Relaxed structures: P63/mmc V2GaC(0001) on C2/m Ni3Sn4(100)

8 cells of V2GaC(0001) on 3 of Ni3Sn4(100), with [1-100] along [001]; the film is strained by +4.1% and +3.1% in the plane and −2.9% along its normal. The learned potential PET-MAD placed the film on the substrate, for up to three pairs of terminations. DFT then relaxed up to 6 Å on each side of the interface, with the rest of the substrate held and the rest of the film rigid, and the same atoms of each slab alone.

The interface (16 C, 16 Ga, 18 Ni, 24 Sn and 32 V atoms), relaxed in r2SCAN+rVV10:
106
Lattice="0 5.2005 0 -12.1219 0 0 0 0 35.84" pbc="T T F"
Sn -10.104 0.593 6.621
Sn -6.063 0.593 6.621
Sn -2.023 0.593 6.621
Sn -8.085 3.583 7.556
Sn -4.044 3.583 7.556
Sn -0.004 3.583 7.556
Ni -8.085 1.033 8.339
Ni -4.044 1.033 8.339
Ni -0.004 1.033 8.339
Ni -10.102 4.712 9.073
Ni -6.061 4.712 9.073
Ni -2.021 4.712 9.073
Sn -10.104 2.146 9.52
Sn -6.064 2.146 9.52
Sn -2.023 2.146 9.52
Sn -8.082 4.986 10.688
Sn -4.042 4.986 10.688
Sn -0.001 4.986 10.688
Ni -10.102 3.622 11.565
Ni -6.062 3.622 11.565
Ni -2.021 3.622 11.565
Sn -8.111 2.206 12.354
Sn -4.012 2.205 12.363
Sn -0.007 2.264 12.483
Sn -6.071 5.184 13.516
Sn -10.218 5.085 13.621
Sn -1.907 5.085 13.632
Ni -6.071 2.583 14.01
Ni -10.102 2.517 14.107
Ni -2.02 2.514 14.145
Ni -8.082 1.067 14.723
Ni -4.062 1.058 14.724
Ni -12.113 1.029 14.802
Sn -8.098 3.716 15.269
Sn -4.045 3.71 15.26
Sn -0.033 4.328 16.471
Sn -2.451 1.632 16.638
Sn -9.756 1.655 16.607
Sn -6.083 1.914 16.552
Ni -0.045 1.907 17.031
Ni -4.489 0.018 17.124
Ni -7.725 0.054 17.123
V -7.645 2.991 18.821
V -4.584 2.993 18.834
V -6.114 0.35 18.918
V -10.717 2.972 18.931
V -1.521 2.969 18.942
V -9.14 0.334 18.96
V -3.102 0.334 18.976
V -0.06 0.392 18.96
C -7.643 1.25 19.931
C -4.595 1.252 19.941
C -9.155 3.809 19.923
C -6.118 3.812 19.878
C -3.079 3.809 19.938
C -10.666 1.24 19.969
C -1.569 1.239 19.979
C -0.056 3.839 20.002
V -9.131 2.106 20.993
V -6.122 2.098 20.964
V -3.103 2.105 21.003
V -0.054 2.093 21.034
V -10.655 4.689 21.026
V -7.629 4.675 20.981
V -4.611 4.675 20.99
V -1.577 4.689 21.032
Ga -9.126 0.353 23.046
Ga -6.122 0.36 23.034
Ga -3.11 0.351 23.049
Ga -4.619 2.948 23.043
Ga -7.623 2.95 23.04
Ga -0.054 0.348 23.061
Ga -10.652 2.949 23.057
Ga -1.581 2.948 23.059
V -9.149 2.092 25.082
V -6.118 2.092 25.082
V -3.088 2.092 25.082
V -0.057 2.092 25.082
V -10.664 4.693 25.082
V -7.634 4.693 25.082
V -4.603 4.693 25.082
V -1.573 4.693 25.082
C -10.665 1.226 26.135
C -7.634 1.226 26.135
C -4.604 1.226 26.135
C -1.573 1.226 26.135
C -9.149 3.827 26.135
C -6.119 3.827 26.135
C -3.088 3.827 26.135
C -0.058 3.827 26.135
V -9.147 0.362 27.184
V -6.117 0.362 27.184
V -3.087 0.362 27.184
V -0.056 0.362 27.184
V -10.663 2.962 27.184
V -7.632 2.962 27.184
V -4.602 2.962 27.184
V -1.571 2.962 27.184
Ga -9.143 2.099 29.212
Ga -6.113 2.099 29.212
Ga -3.083 2.099 29.212
Ga -0.052 2.099 29.212
Ga -10.659 4.699 29.212
Ga -7.628 4.699 29.212
Ga -4.598 4.699 29.212
Ga -1.567 4.699 29.212

The strained slab of P63/mmc V2GaC(0001) alone (16 C, 16 Ga and 32 V atoms), relaxed in r2SCAN+rVV10:
64
Lattice="0 5.2005 0 -12.1219 0 0 0 0 24" pbc="T T F"
V -9.156 0.301 6.879
V -6.126 0.301 6.879
V -3.095 0.301 6.879
V -0.065 0.301 6.879
V -10.671 2.901 6.879
V -7.641 2.901 6.879
V -4.611 2.901 6.879
V -1.58 2.901 6.879
C -10.671 1.165 7.842
C -7.641 1.165 7.842
C -4.611 1.165 7.842
C -1.58 1.165 7.842
C -9.156 3.765 7.842
C -6.126 3.765 7.842
C -3.095 3.765 7.842
C -0.065 3.765 7.842
V -9.156 2.029 8.92
V -6.126 2.029 8.92
V -3.095 2.029 8.92
V -0.065 2.029 8.92
V -10.671 4.629 8.92
V -7.641 4.629 8.92
V -4.611 4.629 8.92
V -1.58 4.629 8.92
Ga -9.156 0.292 10.976
Ga -6.126 0.292 10.976
Ga -3.095 0.292 10.976
Ga -0.065 0.292 10.976
Ga -10.671 2.892 10.976
Ga -7.641 2.892 10.976
Ga -4.611 2.892 10.976
Ga -1.58 2.892 10.976
V -9.156 2.032 13.01
V -6.126 2.032 13.01
V -3.095 2.032 13.01
V -0.065 2.032 13.01
V -10.671 4.632 13.01
V -7.641 4.632 13.01
V -4.61 4.632 13.01
V -1.58 4.632 13.01
C -10.672 1.166 14.062
C -7.641 1.166 14.062
C -4.611 1.166 14.062
C -1.58 1.166 14.062
C -9.157 3.766 14.062
C -6.126 3.766 14.062
C -3.096 3.766 14.062
C -0.065 3.766 14.062
V -9.155 0.301 15.112
V -6.124 0.301 15.112
V -3.094 0.301 15.112
V -0.063 0.301 15.112
V -10.67 2.901 15.112
V -7.639 2.901 15.112
V -4.609 2.901 15.112
V -1.579 2.901 15.112
Ga -9.151 2.038 17.139
Ga -6.12 2.038 17.139
Ga -3.09 2.038 17.139
Ga -0.059 2.038 17.139
Ga -10.666 4.638 17.139
Ga -7.636 4.638 17.139
Ga -4.605 4.638 17.139
Ga -1.575 4.638 17.139

The interface (16 C, 16 Ga, 18 Ni, 24 Sn and 32 V atoms), relaxed in r2SCAN+rVV10:
106
Lattice="0 5.2005 0 -12.1219 0 0 0 0 35.84" pbc="T T F"
Sn -10.103 3.26 6.586
Sn -6.062 3.26 6.586
Sn -2.022 3.26 6.586
Ni -8.083 2.052 7.503
Ni -4.043 2.052 7.503
Ni -0.002 2.052 7.503
Sn -10.102 0.588 8.168
Sn -6.061 0.588 8.168
Sn -2.021 0.588 8.168
Sn -8.082 3.597 9.383
Sn -4.042 3.597 9.383
Sn -0.001 3.597 9.383
Ni -8.083 0.982 9.927
Ni -4.043 0.982 9.927
Ni -0.002 0.982 9.927
Ni -10.102 4.711 10.696
Ni -6.062 4.711 10.696
Ni -2.021 4.711 10.696
Sn -10.105 2.104 11.211
Sn -6.064 2.104 11.211
Sn -2.023 2.104 11.211
Sn -8.083 4.977 12.339
Sn -4.032 4.995 12.386
Sn -0.012 4.995 12.386
Ni -10.125 3.618 13.212
Ni -6.042 3.618 13.212
Ni -2.023 3.627 13.285
Sn -8.084 2.187 13.926
Sn -3.965 2.168 14.119
Sn -0.081 2.168 14.117
Sn -10.056 5.171 15.256
Sn -6.113 5.171 15.255
Ni -10.053 2.477 15.538
Ni -6.116 2.477 15.54
Sn -2.023 5.104 15.468
Ni -12.087 0.922 16.734
Ni -8.083 0.91 16.702
Ni -4.082 0.923 16.734
Sn -8.085 3.487 16.84
Ni -2.024 2.339 16.924
Sn -11.879 3.555 16.882
Sn -4.289 3.558 16.881
V -2.03 5.023 18.819
V -9.64 2.376 18.861
V -6.54 2.375 18.863
V -3.503 2.318 19.026
V -0.555 2.319 19.025
V -11.143 5.045 18.992
V -5.038 5.044 18.991
V -8.09 5.066 18.981
C -8.091 1.588 19.948
C -9.608 4.118 19.92
C -6.573 4.118 19.921
C -2.029 1.478 20.038
C -11.12 1.551 20.003
C -5.061 1.55 20.003
C -3.533 4.122 19.962
C -0.526 4.122 19.962
V -3.534 0.634 21.047
V -0.525 0.635 21.047
V -9.595 0.676 21.014
V -6.585 0.676 21.014
V -11.1 3.267 21.027
V -8.091 3.274 20.99
V -5.08 3.267 21.027
V -2.029 3.284 21.04
Ga -9.59 2.406 23.071
Ga -6.591 2.406 23.071
Ga -3.553 2.407 23.076
Ga -0.506 2.407 23.076
Ga -11.101 5.007 23.077
Ga -8.091 5.004 23.065
Ga -5.08 5.007 23.077
Ga -2.03 4.996 23.093
V -9.605 0.662 25.113
V -6.575 0.662 25.113
V -3.545 0.662 25.113
V -0.514 0.662 25.113
V -11.121 3.263 25.113
V -8.09 3.263 25.113
V -5.06 3.263 25.113
V -2.029 3.263 25.113
C -11.121 1.528 26.165
C -8.091 1.528 26.165
C -5.06 1.528 26.165
C -2.03 1.528 26.165
C -9.606 4.128 26.165
C -6.575 4.128 26.165
C -3.545 4.128 26.165
C -0.515 4.128 26.165
V -9.604 2.393 27.215
V -6.574 2.393 27.215
V -3.543 2.393 27.215
V -0.513 2.393 27.215
V -11.119 4.993 27.215
V -8.089 4.993 27.215
V -5.058 4.993 27.215
V -2.028 4.993 27.215
Ga -9.6 0.656 29.242
Ga -6.57 0.656 29.242
Ga -3.539 0.656 29.242
Ga -0.509 0.656 29.242
Ga -11.115 3.256 29.242
Ga -8.085 3.256 29.242
Ga -5.054 3.256 29.242
Ga -2.024 3.256 29.242

The interface (16 C, 16 Ga, 18 Ni, 24 Sn and 32 V atoms), relaxed in r2SCAN+rVV10:
106
Lattice="0 5.2005 0 -12.1219 0 0 0 0 35.84" pbc="T T F"
Sn -8.084 3.753 6.644
Sn -4.043 3.753 6.644
Sn -0.003 3.753 6.644
Ni -8.081 1.063 7.429
Ni -4.041 1.063 7.429
Ni 0 1.063 7.429
Ni -10.104 4.776 8.101
Ni -6.063 4.776 8.101
Ni -2.022 4.776 8.101
Sn -10.104 2.205 8.396
Sn -6.063 2.205 8.396
Sn -2.022 2.205 8.396
Sn -8.082 4.99 9.715
Sn -4.041 4.99 9.715
Sn -0.001 4.99 9.715
Ni -10.101 3.611 10.549
Ni -6.061 3.611 10.549
Ni -2.02 3.611 10.549
Sn -8.081 2.22 11.356
Sn -4.041 2.22 11.356
Sn 0 2.22 11.356
Sn -2.021 5.162 12.518
Sn -10.059 5.125 12.556
Sn -6.103 5.125 12.556
Ni -10.07 2.497 13.037
Ni -6.092 2.497 13.037
Ni -2.021 2.541 13.002
Ni -12.095 1.062 13.869
Ni -4.068 1.062 13.869
Ni -8.081 1.011 13.982
Sn -12.098 3.683 14.326
Sn -4.064 3.683 14.326
Sn -8.081 3.598 14.467
Sn -2.02 1.348 15.426
Sn -10.044 1.126 15.621
Sn -6.119 1.125 15.621
Ni -3.958 0.101 16.485
Ni -0.082 0.102 16.485
Sn -2.02 3.756 16.842
Ni -8.081 4.89 16.774
Sn -10.415 3.574 16.884
Sn -5.747 3.574 16.884
V -2.019 1.671 18.766
V -11.056 1.685 18.892
V -5.105 1.685 18.893
V -3.634 4.349 18.899
V -0.405 4.35 18.898
V -8.081 1.683 18.995
V -9.481 4.391 19.104
V -6.68 4.391 19.104
C -3.551 2.558 19.825
C -0.488 2.559 19.825
C -2.02 5.159 19.85
C -9.581 2.59 19.992
C -6.581 2.591 19.993
C -11.075 5.192 19.989
C -5.086 5.192 19.989
C -8.081 0.067 20.174
V -3.505 0.853 20.939
V -0.534 0.853 20.939
V -2.02 3.415 20.901
V -11.143 3.431 21.006
V -5.018 3.431 21.006
V -9.632 0.895 21.101
V -6.529 0.895 21.101
V -8.081 3.445 21.109
Ga -2.02 1.716 23.028
Ga -3.498 4.311 23.031
Ga -0.541 4.311 23.031
Ga -11.175 1.72 23.071
Ga -8.081 1.72 23.11
Ga -4.986 1.72 23.071
Ga -9.638 4.295 23.086
Ga -6.524 4.295 23.086
V -9.596 0.853 25.1
V -6.565 0.853 25.1
V -3.535 0.853 25.1
V -0.504 0.853 25.1
V -11.111 3.454 25.1
V -8.081 3.454 25.1
V -5.05 3.454 25.1
V -2.019 3.454 25.1
C -9.596 2.588 26.152
C -6.566 2.588 26.152
C -3.535 2.588 26.152
C -0.505 2.588 26.152
C -11.111 5.188 26.152
C -8.081 5.188 26.152
C -5.051 5.188 26.152
C -2.02 5.188 26.152
V -11.11 1.723 27.202
V -8.079 1.723 27.202
V -5.049 1.723 27.202
V -2.018 1.723 27.202
V -9.594 4.323 27.202
V -6.564 4.323 27.202
V -3.533 4.323 27.202
V -0.503 4.323 27.202
Ga -9.59 0.859 29.229
Ga -6.56 0.859 29.229
Ga -3.53 0.859 29.229
Ga -0.499 0.859 29.229
Ga -11.106 3.46 29.229
Ga -8.075 3.46 29.229
Ga -5.045 3.46 29.229
Ga -2.014 3.46 29.229
